Relaxed structures: Fddd RuAl2(001) on Fd-3m Si(100)

5 cells of RuAl2(001) on 6 of Si(100), with [010] along [011]; the film is strained by −1.9% and −3.5% in the plane and +1.4% along its normal. The learned potential PET-MAD placed the film on the substrate, for up to three pairs of terminations. DFT then relaxed up to 6 Å on each side of the interface, with the rest of the substrate held and the rest of the film rigid, and the same atoms of each slab alone.

The interface (110 Al, 12 H, 55 Ru and 102 Si atoms), relaxed in r2SCAN+rVV10:
279
Lattice="-7.6806 0 0 -3.8403 -11.5209 0 0 0 60.48" pbc="T T F"
H -9.598 -9.861 6.523
H -5.758 -9.861 6.523
H -9.598 -6.021 6.523
H -5.758 -6.021 6.523
H -5.758 -2.181 6.523
H -1.918 -2.181 6.523
H -9.606 -7.83 7.673
H -5.766 -7.83 7.673
H -5.766 -3.99 7.673
H -1.926 -3.99 7.673
H -5.766 -0.15 7.673
H -1.926 -0.15 7.673
Si -9.601 -9.298 7.896
Si -5.761 -9.298 7.896
Si -5.761 -5.457 7.896
Si -1.92 -5.457 7.896
Si -5.761 -1.617 7.896
Si -1.92 -1.617 7.896
Si -7.682 -9.625 9.188
Si -3.842 -9.625 9.188
Si -7.682 -5.785 9.188
Si -3.842 -5.785 9.188
Si -7.682 -1.945 9.188
Si -3.842 -1.945 9.188
Si -7.68 -7.703 10.544
Si -3.84 -7.703 10.544
Si -7.68 -3.863 10.544
Si -3.84 -3.863 10.544
Si -7.68 -0.022 10.544
Si -3.84 -0.022 10.544
Si -9.601 -11.519 11.9
Si -5.761 -11.519 11.9
Si -9.601 -7.679 11.9
Si -5.761 -7.679 11.9
Si -5.761 -3.838 11.9
Si -1.921 -3.838 11.9
Si -9.601 -9.601 13.255
Si -5.76 -9.601 13.255
Si -5.76 -5.76 13.255
Si -1.92 -5.76 13.255
Si -5.76 -1.92 13.255
Si -1.92 -1.92 13.255
Si -7.681 -9.601 14.612
Si -3.84 -9.601 14.612
Si -7.681 -5.76 14.612
Si -3.84 -5.76 14.612
Si -7.681 -1.92 14.612
Si -3.84 -1.92 14.612
Si -7.681 -7.681 15.97
Si -3.84 -7.681 15.97
Si -7.681 -3.84 15.97
Si -3.84 -3.84 15.97
Si -3.84 0 15.97
Si 0 0 15.97
Si -9.601 -7.681 17.328
Si -5.76 -7.681 17.328
Si -5.76 -3.84 17.328
Si -1.92 -3.84 17.328
Si -5.76 0 17.328
Si -1.92 0 17.328
Si -9.601 -9.601 18.686
Si -5.76 -9.601 18.686
Si -5.76 -5.76 18.686
Si -1.92 -5.76 18.686
Si -5.76 -1.92 18.686
Si -1.92 -1.92 18.686
Si -7.681 -9.601 20.043
Si -3.84 -9.601 20.043
Si -7.681 -5.76 20.043
Si -3.84 -5.76 20.043
Si -7.681 -1.92 20.043
Si -3.84 -1.92 20.043
Si -7.681 -7.681 21.401
Si -3.84 -7.681 21.401
Si -7.681 -3.84 21.401
Si -3.84 -3.84 21.401
Si -3.84 0 21.401
Si 0 0 21.401
Si -9.601 -7.681 22.759
Si -5.76 -7.681 22.759
Si -5.76 -3.84 22.759
Si -1.92 -3.84 22.759
Si -5.76 0 22.759
Si -1.92 0 22.759
Si -9.601 -9.601 24.117
Si -5.76 -9.601 24.117
Si -5.76 -5.76 24.117
Si -1.92 -5.76 24.117
Si -5.76 -1.92 24.117
Si -1.92 -1.92 24.117
Si -3.855 -5.79 25.407
Si -3.855 -1.843 25.45
Si -3.832 -9.669 25.481
Si -7.674 -9.54 25.499
Si -7.661 -1.993 25.48
Si -7.668 -5.779 25.554
Si -3.906 -3.831 26.646
Si -7.666 -11.441 26.845
Si -3.836 -7.702 26.755
Si -7.639 -0.106 26.836
Si -7.62 -3.858 26.942
Si -7.668 -7.684 26.991
Si -2.047 -3.844 28.018
Si -9.577 -11.436 28.23
Si -5.634 -7.79 28.244
Si -1.891 -0.161 28.186
Si -9.701 -7.602 28.264
Si -5.603 -3.831 28.253
Si -2.672 -5.581 29.414
Si -2.631 -2.092 29.412
Si -5.181 -9.841 29.494
Si -10.357 -9.5 29.493
Si -5.192 -5.835 29.531
Si -5.19 -1.814 29.534
Al -8.593 -10.714 31.501
Al -8.559 -6.12 31.481
Al -0.888 -1.505 31.462
Al -7.346 -8.354 31.578
Al -7.354 -3.77 31.592
Ru -2.23 -3.791 31.58
Al -11.221 -10.738 31.676
Ru -6.064 -10.608 31.712
Ru -9.881 -8.448 31.709
Al -4.74 -8.396 31.704
Al -3.54 -6.103 31.712
Al -4.771 -3.804 31.681
Al -3.532 -1.411 31.669
Ru -6.056 -6.082 31.763
Ru -6.056 -1.53 31.763
Al -9.264 -4.962 33.817
Al -1.587 -0.353 33.835
Al -9.251 -9.573 33.857
Al -6.662 -9.526 33.884
Ru -4.12 -9.548 33.931
Al -2.813 -7.262 33.932
Ru -7.98 -7.23 33.908
Al -5.438 -7.237 33.937
Al -6.677 -4.91 33.899
Ru -4.111 -4.942 33.922
Ru -7.993 -2.63 33.889
Al -5.434 -2.633 33.921
Al -2.822 -2.649 33.871
Al -6.663 -0.321 33.932
Ru -4.118 -0.324 33.917
Ru -9.885 -10.703 36.141
Al -7.348 -10.695 36.12
Al -4.746 -10.719 36.109
Al -8.587 -8.401 36.108
Ru -6.048 -8.395 36.142
Al -3.517 -8.403 36.141
Al -7.35 -6.096 36.123
Al -4.731 -6.089 36.14
Ru -2.204 -6.09 36.138
Al -8.592 -3.803 36.093
Ru -6.048 -3.788 36.134
Al -3.507 -3.779 36.124
Al -7.36 -1.497 36.129
Al -4.737 -1.478 36.131
Ru -2.206 -1.487 36.13
Al -5.428 -9.55 38.353
Al -10.499 -9.549 38.351
Ru -7.965 -9.55 38.352
Al -9.269 -7.246 38.353
Al -6.659 -7.245 38.351
Ru -4.124 -7.246 38.352
Ru -7.965 -4.941 38.352
Al -5.428 -4.942 38.353
Al -2.819 -4.941 38.351
Al -6.659 -2.636 38.351
Ru -4.124 -2.637 38.352
Al -1.588 -2.638 38.353
Al -5.428 -0.334 38.353
Al -2.819 -0.332 38.351
Ru -0.284 -0.333 38.352
Al -11.189 -10.701 40.575
Al -8.579 -10.701 40.577
Ru -6.043 -10.703 40.576
Ru -9.883 -8.399 40.576
Al -7.349 -8.397 40.575
Al -4.739 -8.397 40.577
Al -8.579 -6.093 40.577
Ru -6.043 -6.095 40.576
Al -3.508 -6.093 40.575
Al -7.349 -3.789 40.575
Al -4.739 -3.788 40.577
Ru -2.202 -3.791 40.576
Ru -6.043 -1.486 40.576
Al -3.508 -1.484 40.575
Al -0.899 -1.484 40.577
Al -9.269 -9.55 42.8
Al -6.659 -9.549 42.798
Ru -4.124 -9.55 42.8
Ru -7.965 -7.246 42.8
Al -5.428 -7.246 42.8
Al -2.819 -7.245 42.798
Al -9.269 -4.942 42.8
Al -6.659 -4.941 42.798
Ru -4.124 -4.941 42.8
Ru -7.965 -2.637 42.8
Al -5.428 -2.638 42.8
Al -2.819 -2.636 42.798
Al -6.659 -0.332 42.798
Ru -4.124 -0.333 42.8
Al -1.588 -0.334 42.8
Ru -9.883 -10.703 45.024
Al -7.349 -10.701 45.022
Al -4.739 -10.701 45.024
Al -8.579 -8.397 45.024
Ru -6.043 -8.399 45.024
Al -3.508 -8.397 45.022
Al -7.349 -6.093 45.022
Al -4.739 -6.093 45.024
Ru -2.202 -6.095 45.024
Al -8.579 -3.788 45.024
Ru -6.043 -3.791 45.024
Al -3.508 -3.789 45.022
Al -7.349 -1.484 45.022
Al -4.739 -1.484 45.024
Ru -2.202 -1.486 45.024
Al -5.428 -9.55 47.248
Al -10.499 -9.549 47.246
Ru -7.965 -9.55 47.247
Al -9.269 -7.246 47.248
Al -6.659 -7.245 47.246
Ru -4.124 -7.246 47.247
Ru -7.965 -4.941 47.247
Al -5.428 -4.942 47.248
Al -2.819 -4.941 47.246
Al -6.659 -2.636 47.246
Ru -4.124 -2.637 47.247
Al -1.588 -2.638 47.248
Al -5.428 -0.334 47.248
Al -2.819 -0.332 47.246
Ru -0.284 -0.333 47.247
Ru -6.044 -10.701 49.432
Ru -9.884 -8.397 49.432
Ru -6.044 -6.093 49.432
Ru -2.204 -3.789 49.432
Ru -6.044 -1.485 49.432
Al -11.187 -10.704 49.468
Al -8.583 -10.695 49.47
Al -7.347 -8.4 49.468
Al -4.743 -8.391 49.47
Al -8.583 -6.087 49.47
Al -3.506 -6.096 49.468
Al -7.347 -3.791 49.468
Al -4.743 -3.783 49.47
Al -3.506 -1.487 49.468
Al -0.903 -1.478 49.47
Ru -4.128 -9.552 51.621
Ru -7.968 -7.248 51.621
Ru -4.128 -4.943 51.621
Ru -7.968 -2.639 51.621
Ru -4.128 -0.335 51.621
Al -6.67 -9.561 51.699
Al -9.268 -9.538 51.699
Al -2.83 -7.257 51.699
Al -5.427 -7.234 51.699
Al -6.67 -4.953 51.699
Al -9.268 -4.93 51.699
Al -5.427 -2.626 51.699
Al -2.83 -2.649 51.699
Al -6.67 -0.345 51.699
Al -1.587 -0.322 51.699
Ru -9.884 -10.701 53.79
Ru -6.043 -8.397 53.79
Ru -2.203 -6.093 53.79
Ru -6.043 -3.789 53.79
Ru -2.203 -1.484 53.79
Al -7.343 -10.726 54.017
Al -4.747 -10.676 54.019
Al -8.588 -8.372 54.019
Al -3.502 -8.421 54.017
Al -7.343 -6.117 54.017
Al -4.747 -6.067 54.019
Al -8.588 -3.763 54.019
Al -3.502 -3.813 54.017
Al -7.343 -1.509 54.017
Al -4.747 -1.459 54.019

The strained slab of Fddd RuAl2(001) alone (110 Al and 55 Ru atoms), relaxed in r2SCAN+rVV10:
165
Lattice="-7.6806 0 0 -3.8403 -11.5209 0 0 0 35.84" pbc="T T F"
Al -11.166 -10.695 6.705
Al -8.573 -10.744 6.706
Al -7.326 -8.391 6.705
Al -4.733 -8.439 6.706
Al -8.573 -6.135 6.706
Al -3.486 -6.087 6.705
Al -7.326 -3.783 6.705
Al -4.733 -3.831 6.706
Al -3.486 -1.478 6.705
Al -0.893 -1.527 6.706
Ru -6.029 -10.719 6.869
Ru -9.869 -8.415 6.869
Ru -6.029 -6.111 6.869
Ru -2.189 -3.807 6.869
Ru -6.029 -1.502 6.869
Al -9.25 -9.579 9.008
Al -6.646 -9.553 9.007
Ru -4.108 -9.567 9.039
Ru -7.949 -7.262 9.039
Al -5.41 -7.275 9.008
Al -2.806 -7.249 9.007
Al -9.25 -4.971 9.008
Ru -4.108 -4.958 9.039
Al -6.646 -4.945 9.007
Ru -7.949 -2.654 9.039
Al -5.41 -2.667 9.008
Al -2.806 -2.641 9.007
Al -1.57 -0.362 9.008
Al -6.646 -0.337 9.007
Ru -4.108 -0.35 9.039
Al -7.333 -10.719 11.246
Al -4.724 -10.718 11.247
Al -8.564 -8.414 11.247
Al -3.492 -8.415 11.246
Al -7.332 -6.11 11.246
Al -4.724 -6.109 11.247
Al -8.564 -3.805 11.247
Al -3.492 -3.806 11.246
Al -7.332 -1.502 11.246
Al -4.724 -1.501 11.247
Ru -9.868 -10.719 11.255
Ru -6.028 -8.414 11.255
Ru -2.188 -6.11 11.255
Ru -6.028 -3.806 11.255
Ru -2.188 -1.502 11.255
Al -10.482 -9.565 13.471
Ru -7.948 -9.566 13.473
Al -5.411 -9.566 13.473
Al -9.252 -7.262 13.473
Al -6.642 -7.261 13.471
Ru -4.107 -7.262 13.473
Ru -7.948 -4.957 13.473
Al -5.411 -4.958 13.473
Al -2.802 -4.957 13.471
Al -6.642 -2.653 13.471
Ru -4.107 -2.653 13.473
Al -1.571 -2.654 13.473
Al -5.411 -0.35 13.473
Al -2.802 -0.348 13.471
Ru -0.267 -0.349 13.473
Al -11.172 -10.717 15.695
Al -8.562 -10.717 15.697
Ru -6.026 -10.719 15.697
Ru -9.866 -8.415 15.697
Al -7.332 -8.413 15.695
Al -4.722 -8.413 15.697
Al -8.562 -6.109 15.697
Ru -6.026 -6.111 15.697
Al -3.491 -6.109 15.695
Al -7.332 -3.805 15.695
Al -4.722 -3.804 15.697
Ru -2.185 -3.807 15.697
Ru -6.026 -1.502 15.697
Al -3.491 -1.501 15.695
Al -0.882 -1.5 15.697
Al -9.252 -9.566 17.92
Al -6.642 -9.565 17.919
Ru -4.107 -9.566 17.92
Ru -7.948 -7.262 17.92
Al -5.411 -7.262 17.92
Al -2.802 -7.261 17.919
Al -9.252 -4.958 17.92
Al -6.642 -4.957 17.919
Ru -4.107 -4.957 17.92
Ru -7.948 -2.653 17.92
Al -5.411 -2.654 17.92
Al -2.802 -2.653 17.919
Al -6.642 -0.348 17.919
Ru -4.107 -0.349 17.92
Al -1.571 -0.35 17.92
Ru -9.866 -10.719 20.144
Al -7.332 -10.717 20.142
Al -4.722 -10.717 20.144
Al -8.562 -8.413 20.144
Ru -6.026 -8.415 20.144
Al -3.491 -8.413 20.142
Al -7.332 -6.109 20.142
Al -4.722 -6.109 20.144
Ru -2.185 -6.111 20.144
Al -8.562 -3.804 20.144
Ru -6.026 -3.807 20.144
Al -3.491 -3.805 20.142
Al -7.332 -1.501 20.142
Al -4.722 -1.5 20.144
Ru -2.185 -1.502 20.144
Al -10.482 -9.565 22.366
Ru -7.948 -9.566 22.368
Al -5.411 -9.566 22.368
Al -9.252 -7.262 22.368
Al -6.642 -7.261 22.366
Ru -4.107 -7.262 22.368
Ru -7.948 -4.957 22.368
Al -5.411 -4.958 22.368
Al -2.802 -4.957 22.366
Al -6.642 -2.653 22.366
Ru -4.107 -2.653 22.368
Al -1.571 -2.654 22.368
Al -5.411 -0.35 22.368
Al -2.802 -0.348 22.366
Ru -0.267 -0.349 22.368
Al -11.17 -10.72 24.589
Al -8.566 -10.711 24.59
Ru -6.027 -10.718 24.552
Ru -9.867 -8.414 24.552
Al -7.33 -8.416 24.589
Al -4.726 -8.407 24.59
Al -8.566 -6.103 24.59
Ru -6.027 -6.109 24.552
Al -3.489 -6.112 24.589
Al -7.33 -3.808 24.589
Al -4.726 -3.799 24.59
Ru -2.187 -3.805 24.552
Ru -6.027 -1.501 24.552
Al -3.489 -1.503 24.589
Al -0.886 -1.494 24.59
Ru -4.111 -9.568 26.741
Ru -7.951 -7.264 26.741
Ru -4.111 -4.96 26.741
Ru -7.951 -2.655 26.741
Ru -4.111 -0.351 26.741
Al -9.251 -9.554 26.82
Al -6.653 -9.578 26.819
Al -5.41 -7.25 26.82
Al -2.813 -7.273 26.819
Al -6.653 -4.969 26.819
Al -9.251 -4.946 26.82
Al -2.813 -2.665 26.819
Al -5.41 -2.642 26.82
Al -6.653 -0.361 26.819
Al -1.57 -0.338 26.82
Ru -9.867 -10.717 28.91
Ru -6.026 -8.413 28.91
Ru -2.186 -6.109 28.91
Ru -6.026 -3.805 28.91
Ru -2.186 -1.501 28.91
Al -7.325 -10.742 29.137
Al -4.73 -10.692 29.139
Al -8.571 -8.388 29.139
Al -3.485 -8.437 29.137
Al -7.326 -6.133 29.137
Al -4.73 -6.083 29.139
Al -8.571 -3.779 29.139
Al -3.485 -3.829 29.137
Al -7.325 -1.525 29.137
Al -4.73 -1.475 29.139
